Relaxed point defects in NiPt (P4/mmm)

Each is one defect in a periodic cell, named by the atoms that it adds and removes. Nearby atoms may have rearranged, and its site needn't be the most stable one. Unless it was free, the lattice is the bulk crystal's, which may come from another functional.

One Pt vacancy (Ni32Pt31, net moment 41 μB), relaxed in r2SCAN:
63
Lattice="5.4199 5.4199 -7.1446 5.4199 -5.4199 -7.1446 -5.4199 -5.4199 -7.1446" pbc="T T T"
Ni 2.72 -5.416 -17.863
Ni 2.72 -2.713 -17.863
Pt 4.068 -4.065 -16.069
Pt 6.775 -1.358 -16.069
Ni 0.003 -5.429 -14.288
Ni 2.707 -5.429 -14.288
Ni 0.003 -2.7 -14.288
Ni 2.707 -2.7 -14.288
Ni 5.421 -2.711 -14.292
Ni 0.035 -8.165 -14.241
Ni 0.035 0.035 -14.241
Ni 2.675 0.035 -14.241
Pt -1.341 -9.485 -12.503
Pt -1.33 -6.8 -12.503
Pt 1.355 -6.789 -12.503
Pt 1.355 -4.065 -12.503
Pt 4.07 -4.065 -12.503
Pt 6.775 -1.36 -12.503
Pt -1.33 -1.33 -12.503
Pt 1.355 -1.341 -12.503
Pt 4.04 -1.33 -12.503
Ni 0.035 -8.165 -10.765
Ni 0.035 0.035 -10.765
Ni 2.675 0.035 -10.765
Ni 0.003 -5.429 -10.718
Ni 2.707 -5.429 -10.718
Ni 0.003 -2.7 -10.718
Ni 2.707 -2.7 -10.718
Ni 5.421 -2.711 -10.714
Ni 5.41 0.003 -10.718
Ni 5.41 2.707 -10.718
Pt 1.355 1.355 -8.99
Pt -1.355 -6.775 -8.931
Pt -4.065 -4.065 -8.871
Pt -1.358 -4.065 -8.937
Pt 1.355 -4.065 -8.931
Pt 4.068 -4.065 -8.937
Pt -1.355 -1.355 -8.931
Pt 1.355 -1.352 -8.925
Pt 4.065 -1.355 -8.931
Pt 6.775 -1.358 -8.937
Pt 4.062 1.355 -8.925
Pt 6.775 1.355 -8.931
Ni -0.01 -5.416 -7.143
Ni 2.72 -5.416 -7.143
Ni -2.745 -2.745 -7.097
Ni -0.01 -2.713 -7.143
Ni 2.72 -2.713 -7.143
Ni 0.001 0.001 -7.147
Ni 2.709 0.001 -7.147
Ni 2.709 2.709 -7.147
Pt -1.369 -4.065 -5.358
Pt 1.355 -4.065 -5.358
Pt -1.38 -1.38 -5.358
Pt 1.355 -1.35 -5.358
Pt 1.355 1.355 -5.358
Pt 4.059 1.355 -5.358
Ni -2.745 -2.745 -3.62
Ni 0.001 0.001 -3.57
Ni 2.709 0.001 -3.57
Ni 2.709 2.709 -3.57
Pt -1.355 -1.355 -1.786
Pt 1.355 -1.352 -1.792
